Relaxed structures: P-3m1 Li2CeP2(0001) on R-3m SnSb2Te4(0001)

1 cell of Li2CeP2(0001) on 1 of SnSb2Te4(0001), with [1-210] along [1-210]; the film is strained by +4.7% and +4.7% in the plane and −2.4% along its normal. The learned potential PET-MAD placed the film on the substrate, for up to three pairs of terminations. DFT then relaxed up to 6 Å on each side of the interface, with the rest of the substrate held and the rest of the film rigid, and the same atoms of each slab alone.

The interface (4 Ce, 8 Li, 8 P, 4 Sb, 2 Sn and 8 Te atoms), relaxed in r2SCAN+rVV10:
34
Lattice="4.3329 0 0 -2.1665 3.7524 0 0 0 64.8" pbc="T T F"
Te 2.168 1.255 6.764
Sb 0.004 0.007 8.429
Te -0.002 2.504 10.412
Sn 2.167 1.251 12.285
Te 0 0 14.166
Sb 0 2.502 16.141
Te 2.167 1.251 17.799
Te 0 0 20.875
Sb 0 2.502 22.533
Te 2.167 1.251 24.508
Sn 0 0 26.389
Te 0.002 2.505 28.27
Sb 2.127 1.261 30.24
Te 0.004 0.001 31.959
Li 2.233 1.314 34.119
P 0.066 2.564 35.03
Ce 0.065 0.065 36.477
P 2.232 1.315 37.902
Li 0.065 2.566 38.861
Li 2.232 1.315 40.478
P 0.066 2.566 41.44
Ce 0.066 0.065 42.903
P 2.232 1.316 44.367
Li 0.065 2.566 45.329
Li 2.232 1.315 46.946
P 0.066 2.566 47.908
Ce 0.066 0.065 49.371
P 2.232 1.316 50.835
Li 0.065 2.566 51.797
Li 2.232 1.315 53.414
P 0.066 2.571 54.355
Ce 0.065 0.075 55.796
P 2.228 1.321 57.258
Li 0.059 2.574 58.041

The strained slab of P-3m1 Li2CeP2(0001) alone (4 Ce, 8 Li and 8 P atoms), relaxed in r2SCAN+rVV10:
20
Lattice="4.3329 0 0 -2.1665 3.7524 0 0 0 38.4" pbc="T T F"
Li 2.226 1.326 7.274
P 0.061 2.574 8.085
Ce 0.061 0.071 9.54
P 2.227 1.322 10.969
Li 0.059 2.571 11.925
Li 2.226 1.321 13.543
P 0.06 2.571 14.505
Ce 0.06 0.07 15.968
P 2.226 1.321 17.432
Li 0.059 2.571 18.393
Li 2.226 1.321 20.011
P 0.06 2.571 20.973
Ce 0.06 0.07 22.436
P 2.226 1.321 23.9
Li 0.059 2.571 24.861
Li 2.226 1.321 26.479
P 0.06 2.576 27.42
Ce 0.059 0.08 28.86
P 2.222 1.326 30.322
Li 0.054 2.579 31.106
